Relaxed point defects in CuGe2N3 (Cmc21)

Each is one defect in a periodic cell, named by the atoms that it adds and removes. Nearby atoms may have rearranged, and its site needn't be the most stable one. Unless it was free, the lattice is the bulk crystal's, which may come from another functional.

One interstitial Ge atom (Cu12Ge25N36, charge +4), loosely relaxed in r2SCAN:
73
Lattice="-9.5057 0 0 -4.7529 8.2338 0 0 0 -10.313" pbc="T T T"
N -9.503 3.938 -10.31
Cu -9.51 7.531 -10.018
N -11.478 4.74 -8.572
N -7.53 4.751 -8.564
N -6.498 1.915 -8.483
N -2.992 1.923 -8.486
Ge -9.506 4.434 -8.467
N -6.466 7.449 -8.5
N -12.546 7.45 -8.501
N -9.513 6.4 -8.375
N -9.503 1.627 -8.314
N -4.752 4.432 -8.331
Ge -7.901 0.902 -7.761
Ge -1.599 0.905 -7.762
Ge -6.258 3.635 -7.763
Ge -3.244 3.633 -7.759
Cu -4.749 1.051 -7.72
Cu -4.735 6.345 -7.717
Ge -11.241 6.439 -7.723
Ge -7.783 6.452 -7.72
Cu -9.502 2.885 -6.94
N -1.733 0.849 -5.875
N -7.771 0.853 -5.876
N -6.54 3.567 -5.906
N -2.966 3.572 -5.904
N -11.275 6.358 -5.869
N -7.733 6.366 -5.869
N -4.746 1.107 -5.773
N -4.748 6.594 -5.746
N -9.498 3.863 -5.44
Ge -6.311 1.836 -5.183
Ge -3.189 1.838 -5.184
Cu -4.789 4.65 -5.215
Ge -12.726 7.354 -5.153
Cu -9.529 7.424 -5.244
Ge -6.281 7.353 -5.152
Ge -11.145 4.644 -5.133
Ge -7.859 4.649 -5.132
Cu -9.511 1.766 -4.977
N -6.494 1.936 -3.323
N -3.007 1.938 -3.322
N -11.256 4.707 -3.265
N -7.749 4.711 -3.262
N -12.523 7.445 -3.296
N -6.483 7.444 -3.298
N -4.753 4.455 -3.232
N -9.506 7.199 -3.223
N -9.506 1.709 -3.039
Cu -9.497 3.651 -2.873
Ge -6.279 3.678 -2.663
Ge -3.223 3.677 -2.664
Ge -7.918 0.942 -2.595
Cu -4.728 0.865 -2.552
Ge -1.584 0.942 -2.593
Cu -4.731 6.341 -2.559
Ge -11.057 6.483 -2.628
Ge -7.947 6.484 -2.631
N -6.451 3.555 -0.796
N -3.058 3.556 -0.799
N -11.251 6.396 -0.76
N -7.754 6.397 -0.764
N -7.778 0.879 -0.725
N -1.733 0.874 -0.723
N -4.75 6.578 -0.576
N -4.753 1.037 -0.549
Ge -11.241 4.657 -0.172
Ge -7.77 4.661 -0.165
Ge -12.714 7.367 -0.075
Ge -6.297 7.365 -0.073
Ge -6.314 1.835 -0.049
Ge -3.195 1.833 -0.049
Cu -9.516 1.906 -0.047
Cu -4.768 4.652 -0.014

One interstitial Ge atom (Cu12Ge25N36, charge +2), loosely relaxed in r2SCAN:
73
Lattice="-9.5057 0 0 -4.7529 8.2338 0 0 0 -10.313" pbc="T T T"
Ge -6.298 1.833 -10.293
Ge -3.254 1.842 -10.301
Ge -7.899 4.685 -10.311
Cu -4.781 4.652 -10.301
Ge -12.718 7.329 -10.299
Ge -6.33 7.335 -10.27
Cu -9.559 7.376 -10.285
Ge -10.129 2.309 -9.548
N -6.57 1.898 -8.435
N -3.037 1.873 -8.392
N -7.808 4.62 -8.427
N -11.29 4.663 -8.427
N -6.538 7.336 -8.39
N -12.539 7.377 -8.42
N -4.787 4.353 -8.314
N -9.536 7.116 -8.293
N -9.569 1.489 -7.993
Ge -7.889 0.828 -7.654
Cu -4.736 0.788 -7.685
Ge -6.341 3.631 -7.729
Ge -3.227 3.637 -7.716
Cu -9.538 3.685 -7.662
Cu -4.744 6.25 -7.67
Ge -11.095 6.391 -7.721
Ge -7.995 6.359 -7.704
Ge -1.723 0.764 -7.567
N -6.532 3.542 -5.864
N -3.017 3.541 -5.853
N -11.266 6.299 -5.854
N -7.762 0.794 -5.803
N -7.78 6.295 -5.84
N -1.785 0.784 -5.73
N -4.761 1.065 -5.707
N -9.52 3.813 -5.693
N -4.776 6.554 -5.696
Ge -6.316 1.814 -5.159
Ge -11.102 4.563 -5.17
Ge -7.948 4.561 -5.154
Ge -12.714 7.266 -5.152
Ge -3.229 1.819 -5.107
Cu -9.549 1.896 -5.056
Cu -4.798 4.603 -5.143
Ge -6.336 7.257 -5.095
Cu -9.542 7.359 -5.112
N -6.49 1.895 -3.295
N -11.276 4.63 -3.297
N -7.742 4.656 -3.288
N -12.517 7.307 -3.285
N -3.005 1.896 -3.246
N -6.502 7.357 -3.235
N -4.764 4.384 -3.15
N -9.513 7.129 -3.114
N -9.492 1.578 -3.05
Cu -9.53 3.592 -2.883
Ge -7.869 0.802 -2.664
Cu -4.747 0.827 -2.558
Ge -1.592 0.859 -2.555
Ge -6.315 3.641 -2.592
Ge -3.21 3.64 -2.582
Ge -11.056 6.356 -2.572
Ge -7.957 6.383 -2.554
Cu -4.744 6.267 -2.482
Cu -8.826 2.405 -0.995
N -7.719 0.823 -0.75
N -9.467 4.218 -0.831
N -1.838 0.801 -0.684
N -6.528 3.57 -0.707
N -3.031 3.583 -0.71
N -11.298 6.345 -0.697
N -7.739 6.386 -0.682
N -4.775 1.069 -0.556
N -4.773 6.604 -0.512
Ge -11.11 4.616 -0.018

One interstitial Ge atom (Cu12Ge25N36, charge +3, atomic moments summing to 0.9 μB), loosely relaxed in r2SCAN:
73
Lattice="-9.5057 0 0 -4.7529 8.2338 0 0 0 -10.313" pbc="T T T"
Cu -9.52 7.567 -10.011
N -11.515 4.774 -8.605
N -7.49 4.779 -8.6
N -6.502 1.92 -8.482
N -2.988 1.929 -8.485
N -6.477 7.448 -8.499
N -12.541 7.451 -8.498
Ge -9.506 4.414 -8.432
N -9.513 6.426 -8.404
N -9.503 1.58 -8.313
N -4.751 4.423 -8.333
Ge -7.908 0.902 -7.759
Ge -1.594 0.903 -7.763
Ge -6.267 3.646 -7.772
Ge -3.233 3.646 -7.768
Cu -4.75 1.037 -7.729
Cu -4.735 6.344 -7.725
Ge -11.23 6.435 -7.735
Ge -7.793 6.441 -7.731
Cu -9.511 2.875 -6.912
N -7.751 0.832 -5.88
N -1.754 0.825 -5.882
N -6.542 3.565 -5.909
N -2.96 3.57 -5.908
N -11.27 6.338 -5.877
N -7.736 6.344 -5.876
N -4.747 1.099 -5.774
N -4.747 6.583 -5.747
N -9.499 3.804 -5.33
Cu -9.529 7.405 -5.251
Ge -6.312 1.834 -5.19
Ge -3.189 1.835 -5.192
Cu -4.782 4.636 -5.22
Ge -12.719 7.341 -5.16
Ge -6.286 7.339 -5.158
Ge -11.121 4.624 -5.131
Ge -7.884 4.627 -5.133
Cu -9.521 1.677 -4.955
N -6.494 1.94 -3.328
N -3.002 1.943 -3.328
N -11.264 4.716 -3.261
N -7.737 4.72 -3.259
N -12.52 7.449 -3.302
N -6.484 7.446 -3.303
N -4.752 4.457 -3.231
N -9.505 7.2 -3.225
N -9.505 1.713 -3.013
Cu -9.492 3.661 -2.837
Ge -6.279 3.682 -2.662
Ge -3.22 3.682 -2.664
Ge -7.918 0.945 -2.595
Cu -4.724 0.873 -2.559
Ge -1.582 0.944 -2.592
Cu -4.728 6.352 -2.561
Ge -11.057 6.485 -2.629
Ge -7.946 6.485 -2.632
N -6.459 3.562 -0.799
N -3.05 3.564 -0.802
N -11.254 6.414 -0.767
N -7.753 6.413 -0.771
N -7.778 0.887 -0.723
N -1.735 0.88 -0.72
N -4.754 1.062 -0.558
N -4.751 6.588 -0.577
Ge -11.236 4.677 -0.172
Ge -7.777 4.679 -0.166
Ge -12.714 7.375 -0.068
Ge -6.299 7.372 -0.067
Ge -6.318 1.847 -0.046
Ge -3.192 1.845 -0.047
Cu -9.518 1.945 -0.03
N -9.504 3.968 -0.006
Cu -4.766 4.653 -0.027

One interstitial Ge atom (Cu12Ge25N36, charge +1, atomic moments summing to 0.8 μB), loosely relaxed in r2SCAN:
73
Lattice="-9.5057 0 0 -4.7529 8.2338 0 0 0 -10.313" pbc="T T T"
Ge -6.282 1.813 -10.293
Ge -3.223 1.864 -10.278
Ge -11.065 4.507 -10.306
Cu -4.779 4.644 -10.3
Ge -12.693 7.305 -10.297
Ge -6.313 7.343 -10.252
Cu -9.557 7.364 -10.283
Ge -9.986 2.295 -9.672
N -6.585 1.899 -8.434
N -3.079 1.89 -8.373
N -7.815 4.642 -8.435
N -11.309 4.683 -8.399
N -12.561 7.391 -8.411
N -6.547 7.371 -8.377
N -4.801 4.373 -8.302
N -9.55 7.143 -8.277
N -9.608 1.55 -7.996
Ge -7.937 0.849 -7.664
Cu -4.776 0.827 -7.672
Ge -6.358 3.637 -7.742
Cu -9.547 3.693 -7.694
Ge -3.235 3.653 -7.711
Cu -4.766 6.277 -7.659
Ge -11.109 6.406 -7.719
Ge -8.004 6.38 -7.709
Ge -1.738 0.818 -7.579
N -6.545 3.54 -5.874
N -7.777 0.791 -5.808
N -3.03 3.539 -5.844
N -11.275 6.305 -5.849
N -7.789 6.303 -5.841
N -1.801 0.79 -5.733
N -4.771 1.052 -5.686
N -9.529 3.826 -5.711
N -4.788 6.56 -5.678
Ge -6.33 1.81 -5.166
Ge -11.114 4.567 -5.172
Ge -7.956 4.567 -5.162
Ge -3.24 1.815 -5.095
Cu -9.554 1.919 -5.054
Cu -4.813 4.602 -5.149
Ge -12.718 7.264 -5.137
Cu -9.556 7.347 -5.069
Ge -6.351 7.269 -5.088
N -6.482 1.879 -3.302
N -11.29 4.615 -3.303
N -7.739 4.648 -3.301
N -12.499 7.275 -3.275
N -3.001 1.884 -3.234
N -4.77 4.378 -3.161
N -6.52 7.35 -3.225
N -9.474 1.523 -3.061
N -9.522 7.11 -3.086
Cu -9.566 3.525 -2.951
Ge -7.843 0.766 -2.649
Ge -6.317 3.628 -2.602
Ge -3.221 3.632 -2.578
Cu -4.732 0.808 -2.524
Ge -1.582 0.849 -2.536
Ge -11.046 6.312 -2.516
Cu -4.747 6.261 -2.473
Ge -7.968 6.36 -2.527
Cu -8.689 2.485 -1.092
N -9.468 4.367 -0.976
N -7.615 0.749 -0.779
N -1.805 0.821 -0.656
N -6.52 3.559 -0.715
N -3.069 3.591 -0.714
N -11.302 6.28 -0.652
N -7.709 6.389 -0.664
N -4.737 1.065 -0.524
N -4.765 6.608 -0.503
Ge -7.929 4.669 -0.012

N in place of one Cu atom (Cu11Ge24N37, charge -2), loosely relaxed in r2SCAN:
72
Lattice="-9.5057 0 0 -4.7529 8.2338 0 0 0 -10.313" pbc="T T T"
Ge -6.331 1.775 -10.298
Ge -3.174 1.778 -10.302
Cu -4.804 4.558 -10.281
Ge -12.712 7.293 -10.299
Cu -9.543 7.317 -10.297
Ge -6.31 7.288 -10.302
N -9.508 2.801 -9.676
N -9.501 2.406 -8.519
N -11.275 4.693 -8.478
N -7.721 4.693 -8.465
N -6.532 1.871 -8.429
N -2.953 1.879 -8.433
N -12.518 7.392 -8.427
N -6.498 7.398 -8.439
N -4.751 4.393 -8.265
N -9.505 7.185 -8.269
Ge -6.323 3.622 -7.771
Ge -3.17 3.624 -7.774
Ge -11.074 6.423 -7.758
Ge -7.93 6.423 -7.753
Ge -8.128 0.919 -7.748
Cu -4.703 0.923 -7.713
Ge -1.359 0.919 -7.741
Cu -4.732 6.353 -7.691
Cu -9.476 4.088 -7.514
N -7.748 0.789 -5.851
N -6.521 3.531 -5.884
N -2.985 3.536 -5.89
N -11.26 6.3 -5.869
N -7.745 6.3 -5.868
N -1.768 0.781 -5.845
N -4.753 1.063 -5.701
N -4.749 6.533 -5.66
N -9.505 3.801 -5.595
Cu -9.542 1.803 -5.249
Ge -6.327 1.797 -5.164
Ge -3.185 1.801 -5.166
Ge -11.102 4.572 -5.145
Ge -7.912 4.573 -5.142
Cu -4.791 4.568 -5.139
Ge -12.689 7.293 -5.131
Ge -6.321 7.289 -5.125
Cu -9.529 7.367 -5.099
N -6.517 1.874 -3.288
N -2.989 1.877 -3.286
N -11.349 4.659 -3.314
N -7.66 4.664 -3.31
N -12.474 7.349 -3.255
N -6.534 7.348 -3.256
N -9.506 1.496 -3.202
N -4.755 4.347 -3.122
N -9.506 7.097 -3.112
Ge -6.315 3.607 -2.576
Ge -3.191 3.608 -2.573
Ge -7.926 0.84 -2.547
Cu -4.721 0.815 -2.545
Ge -1.578 0.843 -2.546
Ge -11.038 6.325 -2.5
Ge -7.968 6.328 -2.5
Cu -4.707 6.291 -2.526
Cu -9.504 3.204 -2.414
N -9.512 4.559 -1.15
N -1.813 0.746 -0.714
N -7.708 0.755 -0.708
N -6.524 3.512 -0.705
N -2.991 3.52 -0.704
N -11.329 6.28 -0.652
N -7.693 6.277 -0.652
N -4.751 1.052 -0.531
N -4.754 6.53 -0.524
Ge -10.985 4.467 -0.054
Ge -8.039 4.46 -0.052

N in place of one Cu atom (Cu11Ge24N37, charge -4), loosely relaxed in r2SCAN:
72
Lattice="-9.5057 0 0 -4.7529 8.2338 0 0 0 -10.313" pbc="T T T"
Ge -6.368 1.803 -10.269
Ge -3.169 1.799 -10.282
Cu -4.822 4.56 -10.287
Ge -12.719 7.295 -10.265
Ge -6.323 7.283 -10.278
Cu -9.538 7.351 -10.264
N -9.529 3.016 -9.993
N -9.507 2.24 -8.897
N -6.558 1.878 -8.399
N -2.942 1.888 -8.413
N -11.287 4.689 -8.446
N -7.761 4.682 -8.436
N -12.538 7.432 -8.403
N -6.484 7.43 -8.427
N -4.767 4.38 -8.267
N -9.507 7.174 -8.233
Ge -1.24 1.008 -7.78
Ge -6.356 3.637 -7.768
Ge -3.17 3.636 -7.769
Ge -11.097 6.419 -7.766
Ge -7.913 6.417 -7.767
Cu -4.706 0.932 -7.714
Ge -8.243 0.992 -7.75
Cu -4.729 6.33 -7.653
Cu -9.462 3.449 -7.419
N -6.507 3.545 -5.869
N -2.997 3.545 -5.882
N -11.257 6.318 -5.877
N -7.727 6.324 -5.879
N -7.735 0.792 -5.821
N -1.76 0.802 -5.835
N -4.748 1.077 -5.689
N -9.496 3.868 -5.559
N -4.731 6.568 -5.633
Ge -6.329 1.8 -5.16
Ge -3.171 1.801 -5.165
Cu -9.53 1.872 -5.152
Ge -11.118 4.598 -5.159
Ge -7.889 4.607 -5.146
Cu -4.775 4.612 -5.129
Ge -12.658 7.311 -5.085
Ge -6.314 7.324 -5.123
Cu -9.529 7.352 -5.115
N -11.449 4.693 -3.371
N -6.509 1.868 -3.276
N -2.987 1.873 -3.278
N -7.578 4.711 -3.345
N -9.478 1.442 -3.158
N -12.415 7.298 -3.212
N -6.525 7.346 -3.245
N -4.762 4.32 -3.099
N -9.483 7.136 -3.124
Ge -6.329 3.597 -2.559
Ge -3.189 3.601 -2.563
Ge -7.884 0.78 -2.536
Cu -4.729 0.826 -2.482
Ge -1.58 0.832 -2.538
Ge -7.971 6.322 -2.488
Cu -4.682 6.279 -2.531
Cu -9.499 3.151 -2.432
Ge -10.892 6.203 -2.406
N -9.581 4.725 -1.448
N -7.691 0.74 -0.7
N -1.858 0.725 -0.719
N -6.601 3.532 -0.698
N -2.965 3.535 -0.697
N -11.319 6.283 -0.573
N -7.721 6.276 -0.626
N -4.768 1.101 -0.489
N -4.762 6.542 -0.523
Ge -10.892 4.427 -0.052
Ge -8.197 4.442 -0.089

N in place of one Cu atom (Cu11Ge24N37, charge -3, atomic moments summing to 0.8 μB), loosely relaxed in r2SCAN:
72
Lattice="-9.5057 0 0 -4.7529 8.2338 0 0 0 -10.313" pbc="T T T"
Ge -6.363 1.799 -10.27
Ge -3.166 1.795 -10.279
Cu -4.815 4.567 -10.285
Ge -12.722 7.307 -10.275
Ge -6.314 7.296 -10.286
Cu -9.531 7.362 -10.274
N -9.524 3.006 -9.914
N -9.508 2.224 -8.889
N -11.274 4.679 -8.452
N -7.756 4.68 -8.451
N -6.56 1.87 -8.397
N -2.938 1.879 -8.407
N -12.537 7.416 -8.408
N -6.483 7.415 -8.43
N -4.763 4.375 -8.27
N -9.507 7.169 -8.244
Ge -1.267 0.961 -7.753
Ge -6.349 3.627 -7.768
Ge -3.172 3.625 -7.765
Ge -11.092 6.416 -7.763
Ge -7.917 6.416 -7.765
Cu -4.707 0.923 -7.713
Ge -8.219 0.951 -7.731
Cu -4.726 6.317 -7.65
Cu -9.488 3.598 -7.506
N -6.51 3.536 -5.872
N -2.995 3.539 -5.876
N -11.259 6.303 -5.873
N -7.734 6.309 -5.877
N -7.734 0.787 -5.816
N -1.762 0.793 -5.825
N -4.748 1.06 -5.688
N -9.498 3.847 -5.599
N -4.736 6.556 -5.635
Ge -6.322 1.795 -5.157
Ge -3.179 1.795 -5.161
Cu -9.518 1.866 -5.222
Ge -11.111 4.584 -5.152
Ge -7.896 4.59 -5.147
Cu -4.782 4.596 -5.136
Ge -12.665 7.299 -5.094
Cu -9.535 7.335 -5.109
Ge -6.319 7.308 -5.124
N -6.511 1.871 -3.276
N -2.985 1.876 -3.277
N -11.365 4.652 -3.332
N -7.644 4.673 -3.321
N -9.488 1.489 -3.169
N -12.434 7.309 -3.22
N -6.523 7.34 -3.248
N -4.759 4.334 -3.109
N -9.488 7.136 -3.118
Ge -6.323 3.601 -2.563
Ge -3.19 3.603 -2.564
Ge -7.901 0.802 -2.544
Cu -4.727 0.831 -2.482
Ge -1.577 0.835 -2.545
Ge -7.971 6.33 -2.491
Cu -4.688 6.282 -2.524
Cu -9.508 3.218 -2.426
Ge -10.938 6.257 -2.428
N -9.558 4.72 -1.341
N -1.836 0.743 -0.719
N -7.703 0.757 -0.705
N -6.583 3.53 -0.7
N -2.968 3.533 -0.697
N -11.329 6.297 -0.592
N -7.705 6.291 -0.636
N -4.763 1.101 -0.491
N -4.759 6.543 -0.522
Ge -10.931 4.457 -0.053
Ge -8.141 4.466 -0.081

N in place of one Ge atom (Cu12Ge23N37, charge -1), loosely relaxed in r2SCAN:
72
Lattice="-9.5057 0 0 -4.7529 8.2338 0 0 0 -10.313" pbc="T T T"
Cu -9.521 1.839 -10.29
Ge -11.269 4.625 -10.297
Cu -5.003 4.717 -10.268
Ge -12.7 7.37 -10.304
Cu -9.465 7.262 -10.235
N -6.469 1.934 -8.452
N -2.973 1.924 -8.45
N -11.266 4.657 -8.448
N -12.489 7.424 -8.431
N -6.501 7.389 -8.443
N -9.497 1.662 -8.295
N -4.751 4.412 -8.281
N -7.842 4.613 -8.201
N -9.489 7.171 -8.232
Ge -7.904 0.946 -7.755
Ge -1.553 0.89 -7.757
Ge -6.359 3.702 -7.76
Cu -4.728 0.876 -7.708
Cu -9.449 3.59 -7.697
Ge -3.206 3.643 -7.73
Ge -7.929 6.343 -7.743
Cu -4.732 6.345 -7.704
Ge -11.045 6.414 -7.739
N -7.732 0.843 -5.876
N -1.72 0.842 -5.874
N -2.976 3.571 -5.86
N -11.265 6.313 -5.864
N -6.455 3.575 -5.838
N -7.752 6.366 -5.825
N -4.726 1.086 -5.704
N -9.485 3.832 -5.651
N -4.739 6.602 -5.706
Ge -6.289 1.845 -5.166
Ge -3.168 1.828 -5.166
Ge -11.052 4.586 -5.155
Ge -7.9 4.604 -5.173
Cu -4.781 4.645 -5.166
Ge -12.685 7.342 -5.167
Ge -6.31 7.339 -5.152
Cu -9.512 1.883 -5.124
Cu -9.509 7.379 -5.129
N -6.479 1.914 -3.304
N -2.975 1.921 -3.289
N -11.244 4.657 -3.259
N -7.739 4.665 -3.276
N -12.497 7.418 -3.286
N -6.481 7.421 -3.288
N -4.743 4.43 -3.186
N -9.486 1.671 -3.095
N -9.495 7.144 -3.149
Cu -9.48 3.624 -2.688
Ge -7.902 0.926 -2.589
Ge -1.549 0.907 -2.569
Ge -6.285 3.66 -2.557
Ge -3.215 3.655 -2.602
Ge -11.05 6.421 -2.598
Cu -4.732 0.851 -2.527
Cu -4.731 6.342 -2.535
Ge -7.92 6.412 -2.54
N -6.274 3.529 -0.761
N -7.729 0.864 -0.709
N -1.68 0.873 -0.68
N -3.006 3.513 -0.742
N -11.27 6.327 -0.71
N -7.827 6.471 -0.738
N -9.551 3.819 -0.621
N -4.733 0.98 -0.508
N -4.742 6.615 -0.544
N -8.511 4.245 -0.213
Ge -3.196 1.784 -0.012
Ge -6.258 1.881 -0.029
Ge -6.376 7.273 -0.02

N in place of one Ge atom (Cu12Ge23N37, charge -3), loosely relaxed in r2SCAN:
72
Lattice="-9.5057 0 0 -4.7529 8.2338 0 0 0 -10.313" pbc="T T T"
Cu -4.748 4.705 -10.27
Cu -9.532 1.646 -10.203
Ge -10.875 4.591 -10.246
Cu -9.514 7.019 -10.209
N -6.52 1.98 -8.489
N -3.017 1.985 -8.445
N -6.569 7.439 -8.439
N -12.542 7.471 -8.438
N -4.819 4.47 -8.254
N -11.382 4.748 -8.336
N -9.548 1.717 -8.226
N -7.915 4.675 -8.175
N -9.562 7.232 -8.185
Ge -7.94 0.984 -7.772
Cu -9.589 3.704 -7.84
Ge -6.429 3.75 -7.798
Ge -1.618 0.94 -7.74
Cu -4.774 0.956 -7.712
Ge -3.266 3.71 -7.712
Ge -7.997 6.396 -7.725
Cu -4.788 6.424 -7.715
Ge -11.122 6.456 -7.699
N -7.76 0.873 -5.892
N -1.775 0.874 -5.855
N -6.503 3.588 -5.867
N -3.015 3.596 -5.833
N -11.299 6.367 -5.811
N -7.791 6.403 -5.804
N -4.752 1.124 -5.703
N -9.527 3.877 -5.68
N -4.781 6.663 -5.711
Ge -6.324 1.868 -5.179
Ge -7.932 4.622 -5.194
Cu -4.812 4.688 -5.237
Cu -9.543 1.944 -5.139
Ge -3.206 1.87 -5.13
Ge -11.091 4.618 -5.146
Ge -12.726 7.381 -5.149
Cu -9.549 7.441 -5.097
Ge -6.352 7.373 -5.136
N -6.491 1.915 -3.322
N -3.001 1.94 -3.257
N -4.695 4.453 -3.266
N -7.71 4.665 -3.303
N -12.507 7.429 -3.285
N -6.515 7.425 -3.274
N -11.244 4.662 -3.249
N -9.51 1.62 -3.146
N -9.51 7.11 -3.133
Cu -9.489 3.639 -2.782
Ge -7.916 0.933 -2.588
Ge -1.571 0.914 -2.553
Ge -6.214 3.666 -2.6
Cu -4.7 0.791 -2.453
Ge -3.211 3.684 -2.515
Cu -4.74 6.333 -2.523
Ge -11.079 6.421 -2.544
Ge -7.934 6.384 -2.514
N -8.952 3.332 -0.905
N -5.861 3.413 -0.87
N -7.714 0.865 -0.724
N -1.709 0.869 -0.674
N -2.993 3.582 -0.677
N -11.35 6.356 -0.707
N -7.81 6.351 -0.721
N -4.795 6.641 -0.538
N -4.681 0.823 -0.405
N -8.085 3.75 -0.275
Ge -6.188 1.827 -0.07
Ge -3.214 1.847 -0.032
Ge -6.432 7.271 -0.023
Ge -12.732 7.364 -0.009

N in place of one Ge atom (Cu12Ge23N37, charge -2, atomic moments summing to 0.8 μB), loosely relaxed in r2SCAN:
72
Lattice="-9.5057 0 0 -4.7529 8.2338 0 0 0 -10.313" pbc="T T T"
Cu -4.924 4.702 -10.274
Cu -9.563 1.569 -10.207
Cu -9.473 7.257 -10.25
N -8.902 3.376 -10.057
N -2.954 1.946 -8.456
N -6.476 1.959 -8.461
N -11.26 4.69 -8.464
N -12.476 7.437 -8.45
N -6.5 7.409 -8.45
N -4.72 4.435 -8.279
N -9.5 1.625 -8.189
N -7.737 4.709 -8.241
N -9.486 7.209 -8.227
Cu -9.344 3.657 -7.982
Ge -6.325 3.725 -7.768
Ge -11.039 6.431 -7.751
Ge -7.88 0.944 -7.74
Cu -4.728 0.935 -7.714
Ge -1.573 0.885 -7.732
Ge -3.179 3.666 -7.743
Ge -7.92 6.397 -7.731
Cu -4.712 6.38 -7.72
N -7.711 0.845 -5.867
N -1.738 0.843 -5.852
N -6.453 3.576 -5.856
N -2.953 3.575 -5.874
N -11.262 6.318 -5.873
N -9.469 3.858 -5.788
N -7.752 6.385 -5.817
N -4.722 1.096 -5.7
N -4.743 6.618 -5.717
Ge -3.17 1.845 -5.154
Ge -6.281 1.858 -5.157
Ge -11.023 4.584 -5.174
Ge -7.898 4.605 -5.203
Cu -4.768 4.649 -5.194
Ge -12.683 7.343 -5.174
Cu -9.511 1.953 -5.13
Ge -6.309 7.344 -5.133
Cu -9.51 7.377 -5.126
N -6.476 1.924 -3.301
N -2.976 1.936 -3.28
N -11.237 4.674 -3.29
N -7.727 4.678 -3.317
N -12.501 7.43 -3.3
N -6.489 7.425 -3.277
N -4.74 4.431 -3.213
N -9.492 1.689 -3.12
N -9.49 7.163 -3.145
Ge -7.91 0.939 -2.598
Ge -1.548 0.916 -2.571
Ge -6.284 3.678 -2.55
Ge -3.205 3.682 -2.61
Ge -11.051 6.433 -2.614
Cu -4.722 0.851 -2.467
Cu -9.375 3.629 -2.55
Cu -4.731 6.337 -2.539
Ge -7.93 6.398 -2.521
N -6.307 3.589 -0.766
N -1.723 0.848 -0.692
N -7.722 0.85 -0.73
N -3.019 3.551 -0.743
N -11.302 6.362 -0.742
N -7.842 6.406 -0.728
N -9.548 3.954 -0.629
N -4.763 6.62 -0.55
N -4.763 1.004 -0.466
Ge -6.3 1.945 -0.052
Ge -3.212 1.812 -0.021
Ge -11.216 4.663 -0.02
Ge -6.414 7.238 -0.034
Ge -12.716 7.373 -0.014

Cu in place of one N atom (Cu13Ge24N35, charge +2), loosely relaxed in r2SCAN:
72
Lattice="-9.5057 0 0 -4.7529 8.2338 0 0 0 -10.313" pbc="T T T"
Ge -11.103 4.58 -10.303
Ge -7.903 4.576 -10.297
Cu -4.772 4.637 -10.262
Cu -9.521 7.369 -10.269
Cu -9.506 2.189 -8.749
N -6.413 1.9 -8.425
N -3.046 1.901 -8.424
N -11.253 4.652 -8.418
N -7.73 4.658 -8.419
N -12.507 7.41 -8.431
N -6.523 7.395 -8.449
N -4.744 4.452 -8.266
N -9.509 7.16 -8.272
Ge -7.909 0.923 -7.726
Cu -4.733 0.888 -7.729
Ge -1.572 0.886 -7.719
Ge -6.282 3.664 -7.718
Ge -3.206 3.656 -7.716
Ge -11.071 6.418 -7.709
Ge -7.941 6.413 -7.712
Cu -4.753 6.421 -7.704
Cu -9.508 4.128 -7.506
N -7.752 0.808 -5.853
N -6.504 3.556 -5.851
N -2.997 3.555 -5.851
N -1.767 0.789 -5.848
N -11.257 6.301 -5.838
N -7.758 6.303 -5.839
N -4.752 1.065 -5.721
N -4.75 6.549 -5.707
N -9.501 3.827 -5.618
Ge -6.309 1.819 -5.161
Ge -3.198 1.817 -5.16
Cu -9.532 1.87 -5.246
Ge -12.7 7.294 -5.156
Ge -6.314 7.287 -5.151
Ge -11.095 4.568 -5.117
Ge -7.914 4.568 -5.119
Cu -4.772 4.63 -5.099
Cu -9.517 7.384 -5.105
N -6.49 1.895 -3.29
N -3.006 1.898 -3.287
N -12.506 7.363 -3.282
N -6.498 7.356 -3.28
N -9.506 1.622 -3.16
N -11.241 4.622 -3.243
N -7.76 4.626 -3.243
N -4.75 4.383 -3.115
N -9.506 7.12 -3.122
Cu -4.747 0.812 -2.562
Ge -7.915 0.869 -2.631
Ge -1.585 0.866 -2.631
Ge -6.305 3.631 -2.571
Ge -3.192 3.629 -2.569
Ge -11.066 6.374 -2.575
Ge -7.944 6.372 -2.574
Cu -9.491 3.55 -2.498
Cu -4.736 6.304 -2.527
N -7.733 0.801 -0.734
N -1.769 0.791 -0.733
Cu -9.514 1.862 -0.661
N -6.501 3.548 -0.694
N -2.999 3.549 -0.692
N -11.247 6.301 -0.693
N -7.767 6.298 -0.697
N -4.743 1.058 -0.57
N -4.749 6.567 -0.539
N -9.501 3.779 -0.392
Ge -6.295 1.811 -0.011
Ge -3.196 1.809 -0.007
Ge -12.691 7.305 0
Ge -6.325 7.297 -0.007
